Relaxed surfaces of Ba2LaLuGa2O8 (P21)

Miller indices refer to the conventional cell with roughly a = 5.8 Å, b = 9.9 Å, c = 7.2 Å, beta = 90.5°. A slab's termination, or an adsorbate's site, needn't be the most stable one. Unless it was free, the lattice is the bulk crystal's, which may come from another functional.

A (011) slab (8 Ba, 8 Ga, 4 La, 4 Lu and 32 O atoms), relaxed in r2SCAN with the first 19 atoms held:
56
Lattice="5.7808 0 0 -0.1014 12.1355 0 0 0 27.2524" pbc="T T F"
Ga 1.576 0.514 11.641
Lu 4.405 3.35 12.023
Lu 1.376 9.387 11.98
Ba 4.312 6.917 12.219
O 1.45 7.026 12.386
Ga 1.36 5.17 12.484
Ba 4.306 11.778 13.124
O 2.888 4.514 13.278
O 1.38 11.971 13.351
O 0.028 4.588 13.648
O 2.852 9.423 13.604
O -0.068 9.425 13.871
O 4.331 2.21 14.129
Ba 1.468 2.333 14.286
Ga 4.205 8.841 14.789
O 4.299 7.004 14.884
Ba 1.374 7.157 15.14
La 4.243 4.669 15.402
La 1.437 10.733 15.397
O 0.167 5.584 8.293
Ba 1.484 10.535 8.601
O 4.224 10.589 8.554
O 0.968 0.683 8.877
O 4.495 2.969 9.2
Ba 1.662 2.983 9.305
Ga 4.78 4.747 9.346
La 4.599 0.61 9.688
La 1.525 6.75 9.709
Ga 4.405 9.616 10.097
O 0.016 8.337 10.305
O 3.317 5.236 10.36
O 2.918 8.57 10.468
O 2.464 11.216 10.942
O 0.287 4.781 10.964
O 5.496 10.81 11.073
O 2.913 1.88 11.437
O 0.067 1.657 11.549
Ga 4.425 1.363 15.807
O 5.237 11.868 15.781
O 2.706 0.653 16.028
O 3.279 9.117 16.382
O 2.513 3.39 16.524
O 5.538 2.484 16.744
O 5.712 5.572 17.152
O 2.819 5.98 17.2
O 0.403 8.605 17.181
Ga 1.529 4.676 17.549
Lu 4.315 7.456 17.505
Lu 1.814 1.625 17.755
Ga 1.832 9.259 18.125
O 1.505 11.052 18.063
Ba 4.399 11.185 18.228
O 3.584 1.308 18.793
O 1.385 3.523 18.966
Ba 4.486 3.524 18.985
O 3.245 8.57 18.991

A (100) slab (8 Ba, 8 Ga, 4 La, 4 Lu and 32 O atoms), relaxed in r2SCAN with the first 22 atoms held:
56
Lattice="7.0763 0 0 0 9.8594 0 0 0 27.4251" pbc="T T F"
Ga 3.646 1.637 12.19
La 1.711 5.384 12.2
Ba 0.435 1.701 12.251
O 2.651 3.185 12.27
Lu 5.271 4.486 12.312
O 6.318 6.64 12.253
Ba 4.004 8.14 12.296
Ga 0.244 8.206 12.358
O 1.711 7.701 13.378
O 3.219 0.627 13.692
O 0.217 4.427 13.745
O 3.692 5.557 13.733
O 6.694 9.357 13.68
O 5.199 2.772 14.047
Ba 2.907 3.21 15.129
Ga 6.667 3.276 15.068
Lu 1.64 9.416 15.113
La 5.2 0.454 15.225
O 0.592 1.71 15.172
Ga 3.265 6.567 15.235
Ba 6.476 6.631 15.174
O 4.26 8.115 15.155
O 0.061 8.756 8.233
O 5.064 2.394 8.452
O 1.987 5.452 8.484
La 5.408 0.028 9.007
Ba 6.709 6.337 9.023
O 3.826 8.146 9.017
Ba 2.773 3.204 9.295
O 0.569 1.604 9.509
Ga 3.008 6.561 9.461
Lu 1.543 9.348 9.628
Ga 6.262 2.835 9.718
O 1.681 7.372 10.602
O 6.946 4.247 10.679
O 3.921 5.477 10.732
O 3.105 0.524 10.796
O 6.847 9.296 10.941
O 5.168 2.408 11.326
O 1.742 7.338 16.099
O 0.064 4.366 16.484
O 3.806 5.454 16.629
O 2.989 0.547 16.693
O 7.04 9.177 16.746
O 5.23 2.442 16.823
Ga 0.649 7.764 17.707
Lu 5.368 4.418 17.797
O 6.342 6.534 17.916
Ga 3.903 1.631 17.964
Ba 4.137 8.133 18.13
Ba 0.201 1.407 18.402
O 3.085 3.216 18.409
La 1.502 4.957 18.418
O 4.924 0.522 18.941
O 1.847 7.324 18.973
O 6.849 3.826 19.192

A (110) slab (12 Ba, 12 Ga, 6 La, 6 Lu and 48 O atoms), relaxed in r2SCAN with the first 30 atoms held:
84
Lattice="7.0763 0 0 0.0828 11.4288 0 0 0 30.3259" pbc="T T F"
O 1.877 9.736 12.453
O 5.214 3.195 12.886
Ga 3.729 2.183 13.348
Ba 0.518 2.207 13.433
O 7.074 5.148 13.498
Ga 3.43 7.819 13.482
Ba 6.641 7.905 13.461
O 6.859 11.012 13.551
O 3.301 0.551 14.133
O 4.035 6.126 14.068
O 2.734 3.477 14.2
O 4.425 9.194 14.195
O 1.945 7.91 14.59
Lu 1.806 10.338 14.817
Lu 5.354 4.578 14.894
La 1.794 5.409 15.251
La 5.366 11.056 15.368
O 5.282 2.222 15.524
O 6.401 6.466 15.932
O 0.675 0.737 15.957
O 0.085 9.398 15.996
O 0.3 3.803 16.1
O 3.125 10.373 16.571
Ba 2.989 2.053 16.679
Ga 6.75 2.141 16.659
O 3.775 4.783 16.661
Ba 4.087 7.739 16.728
Ga 0.326 7.764 16.814
O 1.794 6.813 17.439
O 5.132 0.271 17.873
O 5.365 6.108 8.144
Ba 6.959 10.781 8.145
Ba 0.592 5.037 8.295
O 0.124 2.471 8.591
O 0.239 8.281 8.563
Ga 3.644 10.757 8.735
O 4.796 0.556 8.77
Ga 4.095 5.104 8.909
O 3.363 3.418 9.024
O 4.034 9.057 8.992
O 2.043 11.266 9.264
O 2.673 6.157 9.379
Lu 5.636 7.698 9.718
Lu 1.769 2.051 9.903
La 5.465 2.408 10.147
La 1.895 8.188 10.149
O 5.258 4.835 10.529
O 6.453 9.506 10.901
O 0.795 3.713 11.038
O 0.159 6.717 11.039
O 0.137 0.927 11.064
O 3.232 1.797 11.558
Ga 6.744 5.033 11.667
O 3.858 7.716 11.683
Ba 3.062 4.943 11.841
Ga 0.423 10.704 11.826
Ba 4.209 10.622 11.894
Ba 6.575 5.052 18.327
Ba 0.509 10.716 18.321
Ga 3.725 10.7 18.304
O 7.074 2.29 18.462
Ga 3.278 4.92 18.475
O 6.699 8.095 18.512
O 3.823 3.221 19.023
O 2.533 0.449 19.138
O 4.353 6.224 19.122
O 3.539 9.124 19.235
O 1.796 5.039 19.668
Lu 5.377 2.021 19.978
Lu 1.86 7.502 19.992
La 1.861 2.338 20.338
La 5.32 7.915 20.467
O 6.251 3.803 20.817
O 0.957 9.404 20.828
O 7.032 0.769 20.957
O 0.103 6.594 21.154
Ga 0.585 4.883 21.345
O 3.815 1.642 21.38
O 3.291 7.3 21.49
Ga 6.839 10.547 21.521
Ba 3.115 10.655 21.729
Ba 3.993 4.862 21.922
O 5.37 9.796 22.076
O 1.756 3.906 22.262

A (021) slab (12 Ba, 12 Ga, 6 La, 6 Lu and 48 O atoms), relaxed in r2SCAN with the first 35 atoms held:
84
Lattice="5.7808 0 0 -0.2028 17.247 0 0 0 29.0126" pbc="T T F"
O 2.929 0.018 12.214
Lu 4.405 1.642 12.228
O -0.135 16.998 12.216
Ga 4.32 12.639 12.407
O 2.304 14.514 12.496
O 5.319 14.143 12.84
Ga 1.373 16.088 12.813
La 1.437 9.728 12.948
O 2.888 3.158 13.023
Ga 4.205 7.741 13.006
O -0.129 11.483 13.004
O 2.791 11.854 13.073
O 0.028 3.352 13.347
O 4.299 6.041 13.707
Ba 1.374 6.27 13.898
Lu 1.274 13.125 14.22
O 3.274 8.584 14.372
Ba 4.204 15.761 14.502
O 4.331 1.269 14.594
Ba 1.468 1.438 14.7
O 1.279 16.019 14.651
O 0.259 8.389 14.84
La 4.243 4.012 14.974
Ba 4.211 10.877 15.268
O 1.348 11.035 15.389
O 2.751 13.701 15.739
O 5.612 13.792 15.99
Ga 1.258 9.317 16.101
O -0.034 5.557 16.26
O 2.828 5.824 16.259
Lu 4.304 7.447 16.273
Ga 4.421 1.197 16.452
O 2.405 3.072 16.541
O 5.42 2.702 16.885
Ga 1.474 4.646 16.857
O 0.191 2.686 8.04
Ga 4.331 7.151 8.628
O 2.622 6.713 8.758
O 5.294 8.617 8.782
La 1.451 4.371 8.87
O 5.533 5.92 9.143
Ga 4.74 2.188 9.238
Ba 1.597 0.426 9.791
O 4.393 0.483 9.779
O 3.233 3.089 9.78
O 0.613 15.278 9.925
Lu 1.222 7.82 10.174
Ba 4.224 10.151 10.408
O 1.535 9.932 10.533
O 4.185 12.805 10.567
Ba 1.358 12.968 10.617
O 0.182 2.592 10.814
La 4.394 15.491 10.846
O 1.469 5.121 11.226
Ba 4.216 5.124 11.27
O 2.867 7.809 11.695
Ga 1.322 3.489 12.046
O -0.09 8.022 11.951
O 2.771 0.45 16.928
Ga 4.07 13.607 16.993
La 1.316 15.659 16.963
O 5.295 17.041 16.998
O 2.788 8.985 17.055
O -0.048 9.347 17.409
Ba 1.207 12.085 17.827
O 4.238 12.004 17.902
Lu 1.813 1.846 18.285
O 3.178 14.515 18.372
O 4.363 7.237 18.551
Ba 4.362 4.336 18.697
O 1.374 4.402 18.696
Ba 1.338 7.132 18.736
La 4.069 9.543 19.068
O 3.547 2.015 19.301
O 0.277 14.14 19.377
O 1.387 16.78 19.39
Ba 4.293 16.896 19.528
Lu 4.196 13.079 19.973
Ga 1.729 15.063 19.987
O 2.615 11.621 20.1
O 1.935 8.902 20.413
O 5.45 11.148 20.44
Ga 1.319 10.539 20.674
O 3.131 14.654 21.017
